Relaxed surfaces of La4Te3 (I-43d)

Miller indices refer to the conventional cell with roughly a = 9.6 Å. A slab's termination, or an adsorbate's site, needn't be the most stable one. Unless it was free, the lattice is the bulk crystal's, which may come from another functional.

A (310) slab (32 La and 24 Te atoms), relaxed in r2SCAN+rVV10 with the first 25 atoms held:
56
Lattice="9.5914 0 0 -4.7957 15.1653 0 0 0 27.4467" pbc="T T F"
La 0.684 2.168 12.044
Te -2.398 7.962 11.99
Te 0 11.753 11.99
La 4.112 7.15 12.262
La 1.714 14.733 12.262
Te 1.199 5.308 12.37
La 4.112 3.466 12.477
La -3.082 11.048 12.477
Te 7.194 2.654 12.749
La 0.684 8.448 12.695
Te 4.796 14.028 12.749
La -1.714 14.3 13.561
Te 3.597 9.857 13.886
La 7.878 5.415 14.212
Te 2.398 1.896 15.024
Te 4.796 5.687 15.024
La 0.684 11.267 15.077
La 8.907 1.084 15.296
La 6.509 8.666 15.296
Te 1.199 14.407 15.403
La 1.714 4.982 15.51
La 4.112 12.565 15.51
La 5.48 2.382 15.728
Te 0 7.962 15.782
Te -2.398 11.753 15.782
Te -1.246 6.888 7.868
La 2.928 2.381 8.418
Te -0.164 2.701 8.882
Te 2.358 13.842 8.973
La 5.601 8.146 9.1
Te -3.406 11.346 9.193
La 1.525 5.635 9.274
La -0.729 13.316 9.301
La 6.44 1.759 9.605
Te 4.763 4.843 9.559
La -0.598 9.448 9.628
Te 2.483 8.616 9.679
La -4.234 14.549 9.697
La 7.833 5.196 10.595
Te 3.53 0.757 10.931
La 3.134 11.382 11.034
La 3.156 8.327 16.745
Te 8.333 3.805 16.859
La -1.667 14.453 17.202
La 5.369 5.121 18.066
Te 2.363 11.107 18.12
La 1.658 2.772 18.168
Te 4.877 14.811 18.224
La -0.681 6.452 18.425
La -0.965 10.614 18.371
La 1.652 14.225 18.435
Te 6.162 8.25 18.578
La 5.687 11.403 18.564
Te 2.382 5.86 18.799
Te 4.656 1.82 18.909
La 7.811 2.088 19.328

A (310) slab (64 La and 48 Te atoms), relaxed in r2SCAN+rVV10 with the first 50 atoms held:
112
Lattice="15.9055 0 0 5.7838 18.2901 0 0 0 27.7723" pbc="T T F"
Te 14.098 5.601 11.99
La 4.752 7.839 12.044
Te 11.206 9.031 11.99
Te 16.99 14.746 11.99
La 7.644 16.984 12.044
Te 14.098 18.176 11.99
La 8.469 3.069 12.262
La 16.422 3.069 12.262
La 11.361 12.214 12.262
La 19.314 12.214 12.262
Te 7.591 6.402 12.37
Te 10.483 15.547 12.37
La 4.957 4.18 12.477
La 14.355 8.752 12.477
La 7.849 13.325 12.477
La 17.247 17.897 12.477
Te 14.821 0.343 12.749
Te 3.253 1.486 12.749
La 10.741 5.946 12.695
Te 17.713 9.488 12.749
Te 6.145 10.631 12.749
La 13.632 15.091 12.695
La 17.043 6.467 13.561
La 19.935 15.612 13.561
Te 11.206 2.744 13.886
Te 14.098 11.889 13.886
La 5.68 0.001 14.212
La 8.572 9.146 14.212
Te 6.868 2.858 15.024
Te 3.976 6.287 15.024
Te 9.76 12.003 15.024
Te 6.868 15.432 15.024
La 13.428 5.096 15.077
La 16.32 14.241 15.077
La 1.24 0.326 15.296
La 9.192 0.326 15.296
La 4.132 9.471 15.296
La 12.084 9.471 15.296
Te 16.267 3.658 15.403
Te 19.159 12.803 15.403
La 13.632 1.436 15.51
La 7.126 6.009 15.51
La 16.524 10.581 15.51
La 10.018 15.154 15.51
La 3.511 3.202 15.728
La 6.403 12.347 15.728
Te 10.483 6.744 15.782
Te 14.821 7.888 15.782
Te 13.375 15.889 15.782
Te 17.713 17.033 15.782
Te 12.758 17.437 7.878
La 4.295 5.582 8.426
La 7.216 14.745 8.439
Te 5.554 8.47 8.863
Te 8.402 17.626 8.883
Te 15.357 2.705 8.966
Te 18.296 11.862 8.982
La 9.005 1.416 9.132
Te 14.856 8.96 9.193
La 11.964 10.308 9.181
Te 17.615 18.106 9.192
La 15.755 5.8 9.342
La 7.646 5.932 9.339
La 18.69 14.97 9.316
La 10.71 15.137 9.271
La 11.865 7.312 9.406
Te 8.993 12.227 9.537
La 2.616 2.473 9.609
Te 6.072 3.094 9.576
Te 10.418 4.34 9.634
La 5.544 11.606 9.601
La 14.956 16.003 9.633
La 18.082 8.784 9.703
Te 13.233 13.278 9.676
La 20.931 17.928 9.697
La 5.485 0.092 10.599
La 8.412 9.181 10.581
Te 2.538 5.559 10.918
Te 5.443 14.682 10.926
La 12.782 2.705 11.03
La 15.706 11.864 11.035
La 9.898 3.619 16.747
La 12.768 12.794 16.734
Te 3.995 0.048 16.84
Te 6.896 9.213 16.86
La 17.196 6.4 17.193
La 20.145 15.578 17.171
La 6.202 2.464 18.073
Te 12.778 3.596 18.138
La 9.049 11.644 18.072
Te 15.598 12.529 18.097
La 15.761 15.75 18.138
Te 15.621 0.079 18.21
La 5.054 6.738 18.171
Te 18.457 9.227 18.227
La 7.931 15.875 18.163
La 15.965 3.303 18.433
La 13.291 6.86 18.365
La 9.238 7.858 18.425
La 18.729 12.601 18.5
La 12.117 17.053 18.461
La 12.249 0.392 18.642
Te 9.019 0.711 18.581
La 14.931 9.37 18.589
Te 11.789 9.928 18.578
Te 7.78 5.102 18.806
Te 10.657 14.279 18.79
Te 3.24 4.176 18.903
Te 6.129 13.31 18.896
La 5.43 10.262 19.328
La 2.625 1.1 19.351
Te 18.384 15.66 19.893

A (110) slab (16 La and 12 Te atoms), relaxed in r2SCAN+rVV10 with the first 11 atoms held:
28
Lattice="8.3064 0 0 -2.7688 7.8313 0 0 0 28.4763" pbc="T T F"
La -0.395 5.315 11.939
Te 3.461 0.489 12.059
La 5.143 3.075 12.907
La 3.758 6.991 12.907
Te 2.077 4.405 13.754
La 0.989 1.399 13.874
Te -2.077 5.874 14.602
La 0.989 7.273 15.33
Te 6.23 1.468 15.45
La -0.199 3.916 16.298
La 3.954 3.916 16.298
Te 3.493 1.846 7.918
Te 0.457 5.339 8.625
La 6.298 3.31 8.663
La -1.524 7.817 9.459
La 2.512 7.588 9.558
Te 4.865 5.387 10.418
La 2.336 3.43 10.459
Te 7.612 1.906 11.155
Te 2.137 1.468 17.147
La 5.165 7.321 17.291
Te 2.07 5.858 17.953
La 5.204 1.317 18.803
Te 6.179 4.419 18.852
La 0.903 3.066 19.555
La -0.357 7.034 19.586
La 3.695 5.431 20.522
Te 7.814 0.419 20.623

A (100) slab (24 La and 18 Te atoms), relaxed in r2SCAN+rVV10 with the first 17 atoms held:
42
Lattice="9.5914 0 0 0 9.5914 0 0 0 29.5123" pbc="T T F"
La 0.684 0.684 12.101
La 8.907 4.112 12.101
Te 0 7.194 12.616
La 3.082 6.509 13.13
La 6.509 7.878 13.13
Te 3.597 0 13.815
Te 5.995 4.796 13.815
La 6.509 1.714 14.499
La 3.082 3.082 14.499
Te 0 2.398 15.014
La 8.907 5.48 15.528
La 0.684 8.907 15.528
Te 2.398 5.995 16.212
Te 7.194 8.392 16.212
La 5.48 5.48 16.897
La 4.112 8.907 16.897
Te 4.796 2.398 17.411
Te 4.796 2.398 7.946
La 7.845 1.786 8.542
La 1.746 3.01 8.542
Te 8.613 4.854 8.886
Te 0.979 9.533 8.886
La 1.725 6.543 9.891
La 7.866 7.844 9.891
Te 4.796 7.194 10.239
La 4.071 0.608 10.633
La 5.52 4.187 10.633
Te 7.158 1.203 11.459
Te 2.433 3.592 11.459
La 7.892 1.713 17.986
La 1.7 3.082 17.986
Te 8.423 4.839 18.572
Te 1.168 9.548 18.572
La 1.779 6.464 19.375
La 7.812 7.924 19.375
Te 4.796 7.194 19.793
La 4.08 0.659 20.137
La 5.512 4.137 20.137
Te 7.054 1.336 21.152
Te 2.538 3.46 21.152
La 0.574 0.831 21.449
La 9.017 3.965 21.449

A (211) slab (24 La and 18 Te atoms), relaxed in r2SCAN+rVV10 with the first 14 atoms held:
42
Lattice="8.3064 0 0 0 13.5643 0 0 0 26.8284" pbc="T T F"
La 3.954 10.173 11.736
La 8.107 10.173 11.736
Te 6.23 7.63 12.225
Te 2.077 12.717 12.225
La 7.911 0.968 13.135
La 3.758 5.815 13.135
Te 4.845 2.543 13.204
Te 0.692 4.239 13.204
Te 2.077 8.478 13.694
Te 6.23 11.869 13.694
La 3.758 0 14.811
La 7.911 6.782 14.811
La 5.143 9.206 15.093
La 0.989 11.141 15.093
La 5.328 3.212 8.107
La 1.175 3.57 8.107
Te 3.213 0.912 8.21
Te 7.366 5.87 8.21
La 5.076 7.811 9.267
Te 2.013 9.4 9.261
Te 6.166 10.946 9.261
La 0.923 12.535 9.267
Te 7.631 1.665 9.803
Te 3.478 5.117 9.803
La 5.094 0.038 10.825
La 0.941 6.744 10.825
La 2.385 2.418 11.162
La 6.538 4.364 11.162
La 2.522 3.355 15.715
La 6.675 3.427 15.715
Te 0.58 0.844 16.104
Te 4.733 5.938 16.104
La 2.342 7.839 17.038
La 6.495 12.507 17.038
Te 7.697 9.36 17.244
Te 3.544 10.986 17.244
Te 4.854 1.621 17.635
Te 0.7 5.161 17.635
La 2.273 0.055 18.516
La 6.426 6.727 18.516
La 7.952 2.439 18.841
La 3.799 4.343 18.841

A (411) slab (40 La and 30 Te atoms), relaxed in r2SCAN+rVV10 with the first 24 atoms held:
70
Lattice="13.5643 0 0 -6.7821 14.3871 0 0 0 26.7808" pbc="T T F"
Te 5.087 11.59 11.291
Te -2.543 8.792 11.574
La 6.782 14.272 11.693
Te 0.848 3.197 12.139
La 3.391 1.258 12.179
La -0.968 5.823 12.341
La 2.424 13.017 12.341
Te 1.696 7.593 12.421
Te 9.325 4.796 12.704
La 0 10.276 12.824
La -3.391 11.648 13.309
Te -0.848 13.588 13.269
La 7.75 1.827 13.472
La 4.359 9.02 13.472
Te 5.087 3.597 13.552
Te 11.021 0.799 13.834
La 6.782 6.279 13.954
La -3.391 7.652 14.439
Te 7.63 9.591 14.399
La 2.424 5.024 14.602
La 5.815 12.217 14.602
Te -5.087 13.987 14.682
Te 2.543 11.19 14.965
La 0 2.283 15.084
Te 8.37 9.17 7.929
La 5.883 7.179 8.007
La 2.456 0.22 8.179
Te 2.641 6.505 8.153
La 6.222 11.717 8.344
Te 12.875 0.762 8.593
La 3.642 13.119 8.902
La 1.04 3.566 9.038
La -2.5 10.629 8.975
Te -1.751 5.075 9.066
Te 4.264 2.549 9.227
La 0.003 7.727 9.57
Te 0.781 11.111 9.63
La 3.498 9.248 9.894
Te 8.468 1.067 10.106
La 9.247 6.631 10.065
La -1.029 13.843 10.118
La 6.86 3.846 10.641
Te -4.235 12.751 10.55
La 11.076 2.543 11.05
Te 5.978 7.142 11.042
La 3.392 5.271 11.12
La 7.7 9.831 11.17
Te -0.925 5.638 15.479
La 4.375 1.035 15.657
La 10.065 3.64 15.732
La 1.053 8.154 15.705
Te -1.611 9.951 15.681
Te 4.282 7.219 16.015
La -0.12 12.655 16.32
Te 7.594 1.488 16.737
La 5.916 4.335 16.697
La 3.571 14.034 16.72
La -4.27 11.255 16.796
Te 8.579 6.088 17.047
Te 2.719 3.225 17.383
La 6.797 8.689 17.355
La 3.452 10.057 17.75
La 1.064 0.273 17.841
La -2.381 7.746 17.91
Te 6.11 11.933 17.911
Te 11.952 2.113 18.059
La 0.081 4.861 18.235
Te -2.664 13.533 18.29
La 3.262 6.235 18.697
Te 0.749 8.089 18.99

A (321) slab (32 La and 24 Te atoms), relaxed in r2SCAN+rVV10 with the first 24 atoms held:
56
Lattice="8.3064 0 0 -2.7688 20.7198 0 0 0 25.2981" pbc="T T F"
La 2.569 0.74 10.749
La 6.723 0.74 10.749
Te 4.845 13.69 10.749
Te -2.077 18.87 10.749
Te 0.692 15.355 11.07
La 5.143 6.555 11.299
La 3.758 16.915 11.299
Te 4.845 3.145 11.71
La 0.989 8.456 11.665
La 3.758 10.889 11.846
Te 2.077 19.425 12.351
La 2.374 4.756 12.947
Te 0.692 2.035 12.992
La -0.395 17.549 13.128
Te -0.692 6.29 13.313
Te 0.692 11.47 13.313
La -1.584 14.06 13.313
La 2.569 14.06 13.313
Te 3.461 7.955 13.633
La 6.527 9.515 13.863
La 5.143 19.875 13.863
La 3.758 1.056 14.229
Te 4.845 16.465 14.274
La 6.527 3.489 14.41
Te 3.627 16.756 7.84
La 4.91 19.622 7.979
La 5.176 11.19 8.088
Te 4.719 0.387 8.187
Te 6.051 5.641 8.158
La -0.332 8.151 8.332
La 4.129 8.392 8.352
Te 0.628 1.948 8.452
La 3.679 3.541 8.787
La 2.42 13.994 8.804
Te 1.969 10.643 9.004
La -1.768 15.792 9.095
La 1.09 18.177 9.311
Te 2.111 6.164 9.704
La -0.46 12.168 10.448
La -0.361 4.272 10.484
Te 6.253 9.438 10.563
Te 4.853 12.024 14.885
La 2.344 18.157 15.494
Te 0.731 15.344 15.617
La 2.341 10.208 15.658
Te 3.448 3.997 15.928
La 1.165 6.541 15.869
La 5.38 6.619 15.9
Te -0.617 19.66 16.011
Te 6.279 0.556 16.217
La 0.866 2.122 16.352
La -0.514 12.469 16.381
La 3.86 14.415 16.664
La -1.781 16.792 16.79
Te -0.538 9.138 16.852
Te 7.458 4.593 17.369
